Relaxed point defects in Cd4Te3S (Pmm2)

Each is one defect in a periodic cell, named by the atoms that it adds and removes. Nearby atoms may have rearranged, and its site needn't be the most stable one. Unless it was free, the lattice is the bulk crystal's, which may come from another functional.

One S vacancy (Cd24S5Te18, charge +2), relaxed in r2SCAN+rVV10:
47
Lattice="0 9.0173 -6.3052 0 9.0173 6.3052 13.4788 0 0" pbc="T T T"
Cd 13.352 8.974 -6.274
Te 2.246 8.879 -4.746
Te 6.817 9.02 -4.625
Te 11.15 9.019 -4.625
Cd 2.247 6.513 -3.19
Cd 6.736 6.601 -3.191
Cd 11.224 6.599 -3.194
Cd 6.816 11.39 -3.166
Cd 11.165 11.389 -3.165
Cd 2.251 10.724 -2.737
Te 0.014 2.289 -1.511
Te 4.483 2.288 -1.516
Te 8.989 2.402 -1.523
Te 8.981 6.614 -1.516
Te 0.013 6.727 -1.515
Te 4.473 6.726 -1.503
Te 4.571 11.416 -1.492
Te 13.409 11.417 -1.491
Te 4.566 15.634 -1.486
Te 13.399 15.636 -1.486
Te 8.989 11.41 -1.437
Te 8.984 15.643 -1.434
Cd 5.23 4.503 -0.093
Cd 12.74 4.51 -0.096
Cd 8.99 8.99 -0.096
Cd 4.625 9.063 0.029
Cd 13.358 9.06 0.025
Cd 4.616 17.991 0.029
Cd 8.985 4.504 0.331
Cd -0.001 13.523 0.376
Cd 4.496 13.521 0.377
Cd 8.987 13.524 0.407
Te 2.249 9.156 1.554
S 2.247 13.524 1.605
S 6.864 4.51 1.74
S 11.109 4.509 1.739
Te 6.824 9.017 1.682
Te 11.158 9.016 1.678
S 6.72 13.531 1.656
S 11.253 13.528 1.656
Cd 6.808 6.645 3.143
Cd 11.157 6.645 3.141
Cd 6.746 11.439 3.107
Cd 11.233 11.435 3.106
Cd 2.246 11.516 3.115
Cd 2.243 7.31 3.57
Cd 8.983 9.046 6.209

One Te vacancy (Cd24S6Te17, charge +2), relaxed in r2SCAN+rVV10:
47
Lattice="0 9.0173 -6.3052 0 9.0173 6.3052 13.4788 0 0" pbc="T T T"
Cd 8.985 9.017 -6.25
Te 6.716 9.018 -4.565
Te 11.254 9.021 -4.565
Cd 6.796 6.531 -3.196
Cd 11.175 6.534 -3.198
Cd 6.797 11.505 -3.206
Cd 11.177 11.509 -3.204
Cd 2.247 5.976 -2.797
Cd 2.246 12.07 -2.793
Te 8.985 2.342 -1.463
Te 0.026 2.444 -1.491
Te 4.467 2.441 -1.487
Te 4.552 6.673 -1.51
Te 8.987 6.679 -1.484
Te 13.42 6.678 -1.515
Te 4.557 11.36 -1.517
Te 8.986 11.358 -1.493
Te 13.416 11.364 -1.513
Te 0.028 15.597 -1.477
Te 4.466 15.591 -1.488
Te 8.989 15.691 -1.459
Cd 4.522 9.018 -0.001
Cd 8.987 9.019 0.02
Cd 13.455 9.019 0
Cd 8.99 4.52 0.296
Cd 8.987 13.507 0.296
Cd 4.563 4.566 0.384
Cd 13.414 4.569 0.379
Cd 4.562 13.462 0.382
Cd 13.413 13.464 0.387
S 6.778 4.547 1.64
S 11.201 4.549 1.64
S 2.247 4.612 1.584
Te 2.25 9.017 1.605
S 2.249 13.425 1.589
S 6.775 13.495 1.641
S 11.198 13.497 1.642
Te 6.736 9.02 1.696
Te 11.239 9.019 1.694
Cd 2.243 6.688 3.106
Cd 2.25 11.345 3.103
Cd 11.209 11.442 3.15
Cd 6.764 6.595 3.154
Cd 11.217 6.596 3.155
Cd 6.759 11.443 3.151
Cd 5.027 9.014 5.894
Cd 12.944 9.023 5.896

One Te vacancy (Cd24S6Te17, charge -2), relaxed in r2SCAN+rVV10:
47
Lattice="0 9.0173 -6.3052 0 9.0173 6.3052 13.4788 0 0" pbc="T T T"
Cd 8.988 9.022 -6.287
Cd 3.8 8.556 -5.568
Cd 0.696 9.457 -5.575
Te 6.643 8.945 -4.701
Te 11.335 9.097 -4.701
Cd 1.899 11.174 -3.756
Cd 2.581 6.856 -3.739
Cd 6.735 6.549 -3.18
Cd 11.327 6.684 -3.189
Cd 6.638 11.357 -3.187
Cd 11.246 11.489 -3.175
Te 0.279 6.777 -1.775
Te 4.212 11.263 -1.772
Te 8.979 2.387 -1.496
Te 4.469 6.565 -1.52
Te 9.039 6.64 -1.516
Te 8.934 11.406 -1.524
Te 0.032 11.472 -1.513
Te 4.529 15.703 -1.459
Te 8.998 15.655 -1.49
Te 13.446 2.337 -1.449
Te 4.381 2.002 -1.203
Te 0.113 16.031 -1.206
Cd 0.053 9.034 -0.104
Cd 4.444 9.001 -0.108
Cd 8.988 9.024 -0.026
Cd 4.423 13.377 0.149
Cd 0.07 4.66 0.154
Cd 4.441 4.402 0.3
Cd 0.052 13.63 0.304
Cd 9.059 4.526 0.395
Cd 8.915 13.507 0.396
S 6.755 4.465 1.624
S 2.201 4.616 1.629
Te 6.697 9.033 1.637
Te 11.277 9.004 1.64
S 2.291 13.427 1.637
S 11.217 13.573 1.629
S 11.34 4.629 1.669
Te 2.249 9.02 1.684
S 6.634 13.41 1.669
Cd 6.716 6.566 3.101
Cd 11.265 11.469 3.102
Cd 2.219 6.595 3.241
Cd 2.278 11.44 3.245
Cd 11.407 6.657 3.304
Cd 6.565 11.378 3.303

One Te vacancy (Cd24S6Te17, charge -1, atomic moments summing to 0.5 μB), relaxed in r2SCAN+rVV10:
47
Lattice="0 9.0173 -6.3052 0 9.0173 6.3052 13.4788 0 0" pbc="T T T"
Cd 8.987 9.019 -6.287
Cd 3.769 8.735 -5.651
Cd 0.743 9.292 -5.631
Te 6.592 8.959 -4.716
Te 11.389 9.081 -4.723
Cd 2.459 6.857 -3.662
Cd 2.026 11.204 -3.646
Cd 6.753 6.55 -3.213
Cd 11.308 6.661 -3.223
Cd 6.662 11.382 -3.222
Cd 11.225 11.484 -3.216
Te 0.226 6.757 -1.746
Te 4.272 11.281 -1.736
Te 4.452 6.614 -1.587
Te 0.032 11.424 -1.571
Te 8.973 2.393 -1.466
Te 9.034 6.649 -1.539
Te 8.94 11.39 -1.545
Te 9.001 15.643 -1.459
Te 0.022 2.281 -1.382
Te 4.48 15.748 -1.396
Te 4.393 2.06 -1.236
Te 0.098 15.977 -1.238
Cd 0.047 9.029 -0.083
Cd 4.444 8.999 -0.086
Cd 8.987 9.02 -0.03
Cd 0.048 4.632 0.175
Cd 4.442 13.405 0.182
Cd 4.451 4.451 0.267
Cd 0.044 13.587 0.274
Cd 9.026 4.56 0.396
Cd 8.95 13.469 0.399
S 6.72 4.523 1.637
S 2.215 4.58 1.612
Te 6.699 9.017 1.641
Te 11.272 9.017 1.646
S 2.277 13.471 1.628
S 11.251 13.515 1.647
S 11.318 4.634 1.659
Te 2.246 9.019 1.693
S 6.656 13.403 1.662
Cd 2.218 6.571 3.23
Cd 6.707 6.595 3.171
Cd 11.276 11.435 3.174
Cd 2.275 11.463 3.229
Cd 11.374 6.664 3.283
Cd 6.599 11.365 3.28

One Cd vacancy (Cd23S6Te18, charge -2), relaxed in r2SCAN+rVV10:
47
Lattice="0 9.0173 -6.3052 0 9.0173 6.3052 13.4788 0 0" pbc="T T T"
Te 2.197 9.026 -4.638
Te 11.281 9.029 -4.641
Te 6.74 9.052 -4.638
Cd 6.739 6.606 -3.163
Cd 2.246 11.522 -3.236
Cd 11.234 11.528 -3.24
Cd 2.075 6.604 -3.126
Cd 11.395 6.61 -3.13
Cd 6.739 11.463 -3.12
Te 4.462 2.392 -1.54
Te 9.018 2.394 -1.54
Te 4.458 6.625 -1.537
Te 9.017 6.627 -1.535
Te 4.469 11.363 -1.463
Te 9.011 11.362 -1.467
Te 13.477 11.363 -1.516
Te 4.463 15.693 -1.464
Te 9.012 15.69 -1.465
Te 13.475 15.706 -1.51
Te 0.006 2.66 -1.318
Te 13.473 6.368 -1.313
Cd 13.475 8.878 -0.171
Cd 4.457 0.052 0.002
Cd 9.021 0.052 -0.003
Cd 4.457 8.964 0.001
Cd 9.021 8.966 0.001
Cd 0 13.53 0.3
Cd 4.489 4.506 0.377
Cd 8.98 4.505 0.379
Cd 4.465 13.527 0.355
Cd 9.014 13.524 0.353
S 2.308 4.509 1.584
S 11.168 4.512 1.578
S 6.74 13.531 1.64
S 6.736 4.512 1.666
Te 2.192 9.01 1.66
Te 6.739 8.985 1.669
Te 11.284 9.017 1.662
S 2.228 13.527 1.653
S 11.251 13.528 1.652
Cd 2.237 6.512 3.068
Cd 11.237 6.515 3.062
Cd 6.74 11.432 3.136
Cd 6.736 6.575 3.189
Cd 2.084 11.421 3.174
Cd 11.402 11.43 3.18
Cd 0.001 9.171 6.144

One Cd vacancy (Cd23S6Te18, charge -1, atomic moments summing to 0.6 μB), relaxed in r2SCAN+rVV10:
47
Lattice="0 9.0173 -6.3052 0 9.0173 6.3052 13.4788 0 0" pbc="T T T"
Te 2.22 9.025 -4.605
Te 6.734 9.054 -4.632
Te 11.268 9.051 -4.63
Cd 2.18 6.554 -3.174
Cd 6.747 6.611 -3.175
Cd 11.356 6.601 -3.159
Cd 2.249 11.539 -3.216
Cd 11.243 11.561 -3.233
Cd 6.744 11.468 -3.125
Te 4.451 2.382 -1.529
Te 8.994 2.397 -1.521
Te 4.484 6.623 -1.513
Te 9.021 6.64 -1.526
Te -0.001 11.299 -1.504
Te 4.478 11.363 -1.47
Te 9.017 11.374 -1.475
Te 4.46 15.678 -1.47
Te 9 15.689 -1.464
Te 13.475 15.757 -1.496
Te 13.446 2.754 -1.355
Te 0.027 6.301 -1.391
Cd 0.025 0.188 -0.079
Cd 13.456 8.84 -0.072
Cd 4.471 0.031 -0.014
Cd 9.004 0.042 -0.007
Cd 4.471 8.978 -0.003
Cd 9.009 8.989 -0.01
Cd 0 13.524 0.261
Cd 4.485 13.518 0.346
Cd 8.991 13.528 0.346
Cd 4.491 4.494 0.394
Cd 8.989 4.515 0.391
S 2.286 4.496 1.567
S 11.194 4.529 1.564
S 2.231 13.501 1.615
S 11.246 13.544 1.613
S 6.741 4.512 1.663
Te 2.212 8.992 1.684
Te 6.743 8.985 1.672
Te 11.255 9.016 1.703
S 6.738 13.529 1.652
Cd 2.23 6.48 3.077
Cd 11.23 6.501 3.091
Cd 6.727 11.427 3.129
Cd 11.319 11.476 3.143
Cd 6.734 6.572 3.184
Cd 2.098 11.431 3.162

One interstitial S atom (Cd24S7Te18, charge -2), relaxed in r2SCAN+rVV10:
49
Lattice="0 9.0173 -6.3052 0 9.0173 6.3052 13.4788 0 0" pbc="T T T"
Te 6.614 8.826 -4.559
Te 11.363 8.831 -4.554
Te 2.244 9.079 -4.646
Cd 2.25 6.602 -3.311
Cd 6.931 11.485 -3.232
Cd 11.056 11.501 -3.225
Cd 6.675 6.468 -3.105
Cd 11.284 6.473 -3.104
Cd 2.251 11.431 -3.069
Te 4.592 11.374 -1.56
Te 13.39 11.381 -1.556
Te 4.541 2.37 -1.502
Te 13.432 2.382 -1.492
Te 0.102 6.604 -1.52
Te 4.388 6.599 -1.51
Te 8.981 6.605 -1.479
Te 0.09 15.679 -1.467
Te 4.4 15.675 -1.469
Te 8.986 15.8 -1.396
Te 8.988 11.352 -1.148
Cd 0.011 9.001 -0.114
Cd 4.474 9 -0.11
Cd 8.983 8.917 0.123
Cd 8.99 0.245 0.158
Cd 8.988 4.456 0.292
Cd 0.038 13.492 0.295
Cd 4.459 13.485 0.288
Cd 0.078 4.534 0.375
Cd 4.424 4.512 0.371
Cd 8.99 13.627 0.397
S 8.998 2.408 1.628
Te 2.24 9.052 1.617
S 2.25 13.458 1.634
S 6.666 13.525 1.597
S 11.309 13.527 1.602
S 2.252 4.463 1.696
S 6.529 4.683 1.667
S 11.448 4.697 1.666
Te 6.637 8.908 1.653
Te 11.331 8.919 1.654
Cd 6.695 11.382 2.954
Cd 11.276 11.388 2.966
Cd 2.243 6.612 3.054
Cd 2.244 11.416 3.207
Cd 6.717 6.582 3.268
Cd 11.254 6.595 3.269
Te 8.981 11.355 4.455
Cd 4.494 9.021 6.296
Cd 13.474 9.027 6.293

One interstitial S atom (Cd24S7Te18, charge -1, atomic moments summing to 0.7 μB), relaxed in r2SCAN+rVV10:
49
Lattice="0 9.0173 -6.3052 0 9.0173 6.3052 13.4788 0 0" pbc="T T T"
Cd 8.991 9.061 -6.109
Te 6.599 8.812 -4.575
Te 11.378 8.821 -4.568
Te 2.243 9.07 -4.626
Cd 2.247 6.601 -3.281
Cd 6.796 11.475 -3.316
Cd 11.187 11.494 -3.318
Cd 6.674 6.443 -3.122
Cd 11.289 6.446 -3.126
Cd 2.252 11.437 -3.083
Te 0.003 2.388 -1.47
Te 4.497 2.381 -1.473
Te 0.081 6.63 -1.514
Te 4.407 6.631 -1.508
Te 8.984 6.597 -1.506
Te 4.571 11.374 -1.54
Te 13.411 11.379 -1.539
Te 0.062 15.667 -1.463
Te 4.423 15.667 -1.465
Te 8.991 11.352 -1.385
Te 8.985 15.734 -1.449
Cd 4.494 9.011 -0.064
Cd 13.475 9.011 -0.073
Cd 8.986 8.948 0.008
Cd 0.012 13.487 0.317
Cd 4.486 13.484 0.312
Cd 8.987 13.561 0.329
Cd 4.405 4.548 0.359
Cd 0.095 4.56 0.364
Cd 8.977 4.571 0.387
S 8.991 2.394 1.594
S 11.437 4.708 1.647
Te 2.243 9.039 1.631
S 2.25 13.48 1.627
S 6.72 13.467 1.614
S 11.254 13.468 1.614
S 2.251 4.48 1.706
S 6.533 4.697 1.655
Te 6.708 8.987 1.654
Te 11.267 8.996 1.651
Cd 2.242 6.611 3.093
Cd 6.696 11.398 3.093
Cd 11.28 11.403 3.1
Cd 6.698 6.635 3.228
Cd 11.269 6.643 3.223
Cd 2.249 11.425 3.164
Te 8.986 11.318 4.678
Cd 0.027 9.019 6.28
Cd 4.461 9.014 6.286

One interstitial Te atom (Cd24S6Te19, charge -2), loosely relaxed in r2SCAN+rVV10:
49
Lattice="0 9.0173 -6.3052 0 9.0173 6.3052 13.4788 0 0" pbc="T T T"
Cd 13.384 9.284 -5.777
Te 6.748 9.081 -4.812
Te 2.412 9.043 -4.524
Te 11.215 8.839 -4.124
Cd 2.208 6.508 -3.268
Cd 6.735 6.681 -3.337
Cd 11.272 6.26 -3.191
Cd 6.78 11.378 -3.175
Cd 2.385 11.481 -3.111
Cd 11.449 11.896 -2.942
Te 4.499 6.512 -1.651
Te 4.259 15.617 -1.689
Te 8.929 6.626 -1.616
Te 0.032 6.502 -1.526
Te 9.03 11.407 -1.485
Te 0.17 11.28 -1.363
Te 4.584 11.302 -1.397
Te 8.97 15.904 -1.355
Te 0.081 15.989 -0.957
Cd 4.313 8.82 -0.134
Cd 8.955 8.98 -0.091
Cd 8.359 4.427 -0.041
Cd 13.427 8.85 -0.018
Cd 9.289 0.484 0.217
Cd 4.556 4.386 0.217
Cd 4.386 13.603 0.228
Cd 0.007 4.336 0.257
Cd 13.465 13.53 0.32
Cd 8.931 13.594 0.258
Te 10.617 3.173 0.796
S 2.438 4.307 1.499
Te 6.621 8.796 1.457
S 6.634 13.618 1.473
Te 11.168 8.958 1.628
S 11.185 13.328 1.554
S 2.235 13.405 1.628
S 6.586 4.503 1.735
Te 2.185 8.785 1.669
S 12.888 5.138 2.536
Cd 6.444 11.344 2.603
Cd 1.708 6.292 3.048
Cd 2.188 11.26 3.043
Cd 11.1 11.342 3.157
Cd 6.729 6.596 3.267
Cd 11.359 6.852 3.509
Te 8.569 11.27 4.326
Te 4.482 11.292 4.639
Te 13.462 11.203 4.718
Cd 4.45 8.929 6.135

One interstitial Te atom (Cd24S6Te19, charge -1, atomic moments summing to 0.6 μB), loosely relaxed in r2SCAN+rVV10:
49
Lattice="0 9.0173 -6.3052 0 9.0173 6.3052 13.4788 0 0" pbc="T T T"
Cd 13.413 9.37 -5.939
Te 6.661 8.966 -4.789
Te 11.059 8.85 -4.53
Te 2.336 9.092 -4.544
Cd 2.183 6.547 -3.317
Cd 6.673 6.588 -3.29
Cd 11.165 6.402 -3.193
Cd 6.651 11.273 -3.177
Cd 2.281 11.513 -3.12
Cd 11.091 11.259 -2.986
Te 0.062 2.375 -1.568
Te 4.434 6.531 -1.625
Te 8.873 6.58 -1.577
Te 13.454 6.716 -1.626
Te 4.268 15.57 -1.58
Te 8.988 15.574 -1.577
Te 13.458 11.398 -1.502
Te 4.477 11.278 -1.404
Te 8.822 11.265 -1.401
Te 0.084 15.998 -1.011
Cd 4.373 8.83 -0.073
Cd 8.919 8.866 0.014
Cd 13.463 9.031 -0.041
Cd 0.426 4.609 0.144
Cd 4.625 4.363 0.155
Cd 8.488 4.438 0.173
Cd 4.448 13.511 0.299
Cd 8.949 13.483 0.309
Cd 13.415 13.556 0.301
Te 10.976 3.752 1.033
S 2.584 4.391 1.562
Te 6.626 8.802 1.595
Te 11.195 9.075 1.626
S 2.209 13.441 1.59
S 11.173 13.406 1.601
S 6.693 13.5 1.566
Te 2.188 8.849 1.658
S 6.576 4.408 1.751
S 12.989 5.266 2.413
Cd 6.662 11.301 2.87
Cd 2.224 11.317 3.006
Cd 1.834 6.391 3.084
Cd 6.611 6.502 3.232
Cd 11.195 11.422 3.194
Cd 11.434 6.926 3.403
Te 4.496 11.265 4.64
Te 8.803 11.267 4.632
Cd 4.379 8.93 6.153
Cd 8.97 8.951 6.202

Cd in place of one S atom (Cd25S5Te18, charge +2), relaxed in r2SCAN+rVV10:
48
Lattice="0 9.0173 -6.3052 0 9.0173 6.3052 13.4788 0 0" pbc="T T T"
Cd 13.373 8.944 -6.238
Te 2.237 8.886 -4.672
Te 6.787 9.018 -4.608
Te 11.157 9.015 -4.593
Cd 2.256 6.492 -3.161
Cd 6.736 6.591 -3.176
Cd 11.228 6.582 -3.171
Cd 2.256 11.178 -3.057
Cd 6.808 11.39 -3.124
Cd 11.177 11.401 -3.13
Te 4.508 2.262 -1.535
Te 13.472 2.266 -1.517
Te 8.994 2.369 -1.5
Te 8.981 6.613 -1.507
Te 0.022 6.677 -1.492
Te 4.477 6.666 -1.478
Te 4.527 11.4 -1.517
Te 13.459 11.407 -1.522
Te 4.559 15.623 -1.491
Te 8.978 15.646 -1.453
Te 13.396 15.632 -1.485
Te 8.993 11.389 -1.419
Cd 8.995 8.974 -0.059
Cd 4.569 9.047 -0.02
Cd 13.402 9.053 -0.027
Cd 5.086 4.471 0.061
Cd 12.883 4.493 0.054
Cd 4.57 17.958 0.051
Cd 8.977 4.497 0.321
Cd 4.497 13.493 0.353
Cd 8.984 13.528 0.388
Cd 13.476 13.498 0.351
Cd 2.248 3.504 0.692
Te 2.245 9.139 1.565
S 2.246 13.523 1.598
S 6.719 13.535 1.648
S 11.252 13.533 1.645
S 11.097 4.499 1.741
Te 6.779 9.017 1.653
Te 11.205 9.018 1.663
S 6.867 4.493 1.752
Cd 6.794 6.647 3.128
Cd 11.162 6.643 3.132
Cd 6.805 11.439 3.074
Cd 11.188 11.443 3.076
Cd 2.246 11.506 3.095
Cd 2.237 7.25 3.543
Cd 8.978 9.015 6.252

Cd in place of one S atom (Cd25S5Te18, charge +4), relaxed in r2SCAN+rVV10:
48
Lattice="0 9.0173 -6.3052 0 9.0173 6.3052 13.4788 0 0" pbc="T T T"
Te 2.245 8.853 -4.626
Te 6.868 9.09 -4.58
Te 11.112 9.075 -4.579
Cd 11.16 6.649 -3.185
Cd 6.787 6.661 -3.202
Cd 11.149 11.441 -3.132
Cd 6.838 11.456 -3.134
Cd 2.24 6.275 -2.921
Cd 2.242 10.771 -2.603
Te 13.37 2.283 -1.57
Te 4.562 2.341 -1.528
Te 8.969 6.658 -1.472
Te 4.529 6.822 -1.513
Te 13.43 6.797 -1.508
Te 4.592 11.473 -1.478
Te 4.56 15.643 -1.469
Te 13.428 15.607 -1.493
Te 8.974 2.472 -1.426
Te 13.374 11.434 -1.449
Te 8.99 11.457 -1.4
Te 8.988 15.69 -1.436
Cd 2.213 1.986 -0.075
Cd 5.324 4.632 -0.103
Cd 12.7 4.574 -0.115
Cd 8.982 9.038 -0.085
Cd 4.645 9.148 0.047
Cd 13.343 9.106 0.076
Cd 4.725 17.927 0.069
Cd 13.243 17.872 0.061
Cd 9.013 4.61 0.414
Cd 13.463 13.53 0.401
Cd 4.504 13.55 0.399
Cd 8.978 13.598 0.385
Te 2.26 9.107 1.541
S 2.244 13.566 1.61
Te 6.82 9.04 1.713
Te 11.144 9.021 1.71
S 6.723 13.602 1.659
S 11.238 13.604 1.654
S 11.144 4.539 1.766
S 6.878 4.561 1.772
Cd 10.944 11.487 2.935
Cd 2.243 11.478 2.973
Cd 6.971 11.49 2.966
Cd 6.804 6.678 3.182
Cd 11.168 6.657 3.178
Cd 2.257 7.275 3.561
Cd 8.99 9.062 6.205

Cd in place of one S atom (Cd25S5Te18, charge -2), relaxed in r2SCAN+rVV10:
48
Lattice="0 9.0173 -6.3052 0 9.0173 6.3052 13.4788 0 0" pbc="T T T"
Te 2.247 8.635 -4.687
Te 6.696 9.078 -4.733
Te 11.307 9.07 -4.731
Cd 6.735 6.646 -3.276
Cd 11.268 6.636 -3.28
Cd 6.725 11.442 -3.182
Cd 11.222 11.434 -3.171
Cd 2.238 6.333 -3.096
Cd 2.213 10.899 -3.03
Te 8.979 2.431 -1.62
Te 9 6.708 -1.589
Te 4.567 6.616 -1.537
Te 13.409 6.566 -1.503
Te 8.968 11.339 -1.465
Te 4.509 11.386 -1.469
Te 0.016 2.541 -1.395
Te 4.461 2.57 -1.361
Te 13.428 11.338 -1.438
Te 8.978 15.725 -1.379
Cd 9.005 0.14 -0.016
Cd 13.461 8.935 -0.015
Cd 4.467 8.985 -0.042
Cd 8.971 8.982 0.055
Cd 9 4.552 0.237
Cd 8.979 13.501 0.349
Cd 0.034 13.632 0.255
Cd 4.46 13.652 0.262
Cd 13.42 4.868 0.886
Cd 4.598 4.968 0.878
Cd 2.3 3.459 1.118
S 2.246 13.391 1.6
S 6.706 13.535 1.599
S 11.259 13.528 1.588
Te 2.234 9.023 1.66
Te 6.701 8.985 1.706
Te 11.229 8.968 1.722
S 6.964 4.559 1.751
S 11.037 4.554 1.753
Cd 2.267 6.162 2.129
Cd 11.351 11.448 3.115
Cd 6.594 11.454 3.127
Cd 2.249 11.38 3.188
Cd 6.696 6.605 3.301
Cd 11.259 6.586 3.311
Te 0.229 6.633 4.631
Te 4.261 6.667 4.653
Cd 0.079 9.014 6.11
Cd 4.433 9.037 6.139

Cd in place of one S atom (Cd25S5Te18, charge -4), relaxed in r2SCAN+rVV10:
48
Lattice="0 9.0173 -6.3052 0 9.0173 6.3052 13.4788 0 0" pbc="T T T"
Te 6.731 9.105 -4.715
Te 11.265 9.108 -4.704
Te 2.261 9.226 -4.54
Cd 2.23 6.622 -3.459
Cd 6.727 6.656 -3.28
Cd 11.254 6.653 -3.267
Cd 6.675 11.455 -3.136
Cd 11.282 11.479 -3.145
Cd 2.251 12.267 -2.625
Te 4.482 6.574 -1.68
Te 8.98 2.416 -1.63
Te 13.432 2.497 -1.573
Te 0.008 6.579 -1.641
Te 8.985 6.609 -1.585
Te 4.502 2.509 -1.525
Te 8.983 11.336 -1.482
Te 0.167 15.732 -1.505
Te 4.326 15.71 -1.496
Te 8.972 15.699 -1.418
Te 4.595 11.235 -1.283
Te 13.371 11.249 -1.299
Cd 9.003 0.118 -0.049
Cd 0.076 8.813 0.036
Cd 4.382 8.783 0.03
Cd 8.965 8.93 -0.037
Cd 9.01 4.485 0.335
Cd 8.982 13.498 0.331
Cd 4.522 13.576 0.296
Cd 13.451 13.591 0.279
Cd 0.111 4.844 0.711
Cd 2.303 3.174 0.847
Cd 4.411 5.003 0.805
Te 11.199 8.865 1.645
S 2.242 13.432 1.562
S 6.777 13.52 1.63
S 11.196 13.535 1.614
S 6.873 4.506 1.706
S 11.146 4.55 1.706
Te 6.736 8.868 1.655
Te 2.23 8.778 1.809
Cd 2.237 5.738 2.472
Cd 2.245 11.32 3.036
Cd 6.635 11.35 3.041
Cd 11.293 11.349 3.008
Cd 6.649 6.526 3.286
Cd 11.306 6.549 3.312
Cd 0.112 9.119 6.215
Cd 4.403 9.095 6.208

Cd in place of one S atom (Cd25S5Te18, charge +3, atomic moments summing to 0.5 μB), relaxed in r2SCAN+rVV10:
48
Lattice="0 9.0173 -6.3052 0 9.0173 6.3052 13.4788 0 0" pbc="T T T"
Te 2.24 8.851 -4.695
Te 6.814 9.048 -4.606
Te 11.151 9.043 -4.602
Cd 6.768 6.628 -3.182
Cd 11.195 6.622 -3.177
Cd 2.25 6.414 -3.089
Cd 6.819 11.412 -3.132
Cd 11.16 11.413 -3.136
Cd 2.246 11.058 -2.934
Te 0.006 2.271 -1.498
Te 4.475 2.286 -1.492
Te 8.982 2.417 -1.456
Te 4.498 6.738 -1.5
Te 8.98 6.665 -1.476
Te 13.474 6.728 -1.507
Te 4.547 11.429 -1.513
Te 13.424 11.422 -1.509
Te 4.568 15.614 -1.499
Te 13.401 15.601 -1.505
Te 8.989 11.427 -1.414
Te 8.982 15.662 -1.438
Cd 12.774 4.544 -0.03
Cd 5.214 4.553 -0.032
Cd 8.991 9.033 -0.038
Cd 4.6 9.092 -0.002
Cd 13.385 9.08 -0.002
Cd 4.631 17.914 0.047
Cd 13.328 17.9 0.044
Cd 8.987 4.562 0.355
Cd 4.508 13.51 0.368
Cd 13.464 13.506 0.371
Cd 8.984 13.552 0.399
Cd 2.234 2.726 0.454
Te 2.253 9.111 1.549
S 2.247 13.533 1.591
Te 6.778 9.05 1.695
Te 11.204 9.046 1.694
S 6.719 13.562 1.666
S 11.25 13.561 1.666
S 6.871 4.522 1.762
S 11.106 4.521 1.755
Cd 2.242 11.479 3.022
Cd 6.812 6.667 3.143
Cd 11.151 6.663 3.143
Cd 6.848 11.475 3.071
Cd 11.112 11.474 3.065
Cd 2.244 7.262 3.562
Cd 8.984 9.034 6.237

Cd in place of one S atom (Cd25S5Te18, charge -1, atomic moments summing to 0.5 μB), relaxed in r2SCAN+rVV10:
48
Lattice="0 9.0173 -6.3052 0 9.0173 6.3052 13.4788 0 0" pbc="T T T"
Te 2.229 8.734 -4.73
Te 11.352 8.936 -4.698
Te 6.788 9.113 -4.655
Cd 6.727 6.628 -3.28
Cd 1.933 11.067 -3.269
Cd 11.317 6.528 -3.186
Cd 6.691 11.513 -3.154
Cd 2.224 6.437 -3.102
Cd 11.158 11.302 -3.143
Te 4.32 11.523 -1.672
Te 8.97 2.352 -1.597
Te 8.984 6.644 -1.593
Te 4.543 6.753 -1.541
Te 13.471 6.379 -1.396
Te 13.347 11.185 -1.391
Te 8.912 11.327 -1.448
Te 9.131 15.676 -1.427
Te 4.636 15.836 -1.382
Te 4.433 2.721 -1.273
Cd 4.472 9.191 -0.161
Cd 9.057 0.05 -0.002
Cd 4.513 0.241 -0.004
Cd 13.432 8.771 0.036
Cd 8.895 8.94 0.01
Cd 8.932 4.496 0.221
Cd 0.044 13.515 0.216
Cd 8.969 13.497 0.348
Cd 4.454 13.557 0.285
Cd 13.124 4.12 0.465
Cd 4.604 5.039 0.752
Cd 2.076 4.327 1.561
Te 2.269 9.187 1.602
S 2.24 13.474 1.611
S 6.699 13.515 1.613
S 11.272 13.498 1.565
S 10.97 4.395 1.728
S 6.9 4.61 1.735
Te 11.155 8.852 1.672
Te 6.635 9.075 1.68
Cd 2.917 6.69 2.695
Cd 11.205 11.365 2.974
Cd 11.382 6.456 3.2
Cd 6.876 6.693 3.23
Cd 2.288 11.492 3.227
Cd 6.576 11.491 3.21
Te 0.373 6.451 4.5
Te 13.391 11.215 4.706
Cd 0.05 8.757 6.07

Cd in place of one S atom (Cd25S5Te18, charge -3, atomic moments summing to 0.5 μB), relaxed in r2SCAN+rVV10:
48
Lattice="0 9.0173 -6.3052 0 9.0173 6.3052 13.4788 0 0" pbc="T T T"
Te 6.714 9.102 -4.7
Te 11.292 9.101 -4.701
Te 2.255 9.051 -4.537
Cd 2.241 6.538 -3.293
Cd 11.267 6.65 -3.263
Cd 6.706 6.659 -3.262
Cd 6.706 11.453 -3.117
Cd 11.258 11.46 -3.124
Cd 2.24 11.761 -3.042
Te 8.98 2.419 -1.613
Te 4.512 6.541 -1.58
Te 8.988 6.642 -1.592
Te 13.458 6.551 -1.568
Te 4.484 2.496 -1.499
Te 13.465 2.496 -1.535
Te 0.199 15.697 -1.545
Te 4.3 15.696 -1.532
Te 4.521 11.317 -1.375
Te 8.984 11.337 -1.446
Te 13.442 11.318 -1.375
Te 8.979 15.734 -1.401
Cd 9.004 0.135 -0.01
Cd 0.082 8.873 -0.014
Cd 4.381 8.862 -0.026
Cd 8.974 8.933 0.005
Cd 8.996 4.519 0.3
Cd 8.981 13.522 0.341
Cd 0.005 13.604 0.294
Cd 4.495 13.599 0.303
Cd 2.275 3.277 0.575
Cd 0.013 4.908 0.871
Cd 4.483 5.01 0.956
Te 6.705 8.92 1.65
S 2.247 13.432 1.598
S 6.753 13.532 1.623
S 11.22 13.538 1.606
Te 11.238 8.912 1.652
S 6.916 4.53 1.755
S 11.079 4.552 1.755
Te 2.235 8.803 1.76
Cd 2.227 5.756 2.454
Cd 2.249 11.298 3.032
Cd 11.294 11.387 3.035
Cd 6.649 11.39 3.055
Cd 6.666 6.583 3.302
Cd 11.296 6.585 3.318
Cd 0.117 9.083 6.199
Cd 4.406 9.068 6.21
